Relaxed structures: TiW3

In TiW3, every Ti atom was replaced by Al, Cu or Zr. Each began in the structure of TiW3, and the atoms and the lattice relaxed within its symmetry.

TiW3 (Immm), relaxed in r2SCAN (VASP):
{"group": "Immm", "cell": {"a": 3.16, "b": 4.46, "c": 9.028}, "sites": [["Ti", "2a", 0, 0, 0], ["W", "2c", 0, 0, 0.5], ["W", "4j", 0, 0.5, 0.2438]]}

TiW3 (Immm), relaxed in PBEsol (VASP):
{"group": "Immm", "cell": {"a": 3.142, "b": 4.433, "c": 8.946}, "sites": [["Ti", "2a", 0, 0, 0], ["W", "2c", 0, 0, 0.5], ["W", "4j", 0, 0.5, 0.2449]]}

AlW3 (Immm), relaxed in r2SCAN (VASP):
{"group": "Immm", "cell": {"a": 3.199, "b": 4.433, "c": 8.793}, "sites": [["Al", "2a", 0, 0, 0], ["W", "2c", 0, 0, 0.5], ["W", "4j", 0, 0.5, 0.2417]]}

AlW3 (Immm), relaxed in PBEsol (VASP):
{"group": "Immm", "cell": {"a": 3.176, "b": 4.412, "c": 8.788}, "sites": [["Al", "2a", 0, 0, 0], ["W", "2c", 0, 0, 0.5], ["W", "4j", 0, 0.5, 0.2415]]}

CuW3 (Immm), relaxed in r2SCAN (VASP):
{"group": "Immm", "cell": {"a": 3.257, "b": 4.347, "c": 8.535}, "sites": [["Cu", "2a", 0, 0, 0], ["W", "2c", 0, 0, 0.5], ["W", "4j", 0, 0.5, 0.244]]}

CuW3 (Immm), relaxed in PBEsol (VASP):
{"group": "Immm", "cell": {"a": 3.257, "b": 4.308, "c": 8.484}, "sites": [["Cu", "2a", 0, 0, 0], ["W", "2c", 0, 0, 0.5], ["W", "4j", 0, 0.5, 0.244]]}

ZrW3 (Immm), relaxed in PBEsol (VASP):
{"group": "Immm", "cell": {"a": 3.205, "b": 4.567, "c": 9.176}, "sites": [["W", "2c", 0, 0, 0.5], ["W", "4j", 0, 0.5, 0.2412], ["Zr", "2a", 0, 0, 0]]}

CuW3 (Immm), held on the lattice of TiW3, relaxed in r2SCAN (VASP):
{"group": "Immm", "cell": {"a": 3.16, "b": 4.46, "c": 9.028}, "sites": [["Cu", "2a", 0, 0, 0], ["W", "2c", 0, 0, 0.5], ["W", "4j", 0, 0.5, 0.2407]]}

CuW3 (Immm), held on the lattice of TiW3, relaxed in PBEsol (VASP):
{"group": "Immm", "cell": {"a": 3.142, "b": 4.433, "c": 8.947}, "sites": [["Cu", "2a", 0, 0, 0], ["W", "2c", 0, 0, 0.5], ["W", "4j", 0, 0.5, 0.2413]]}
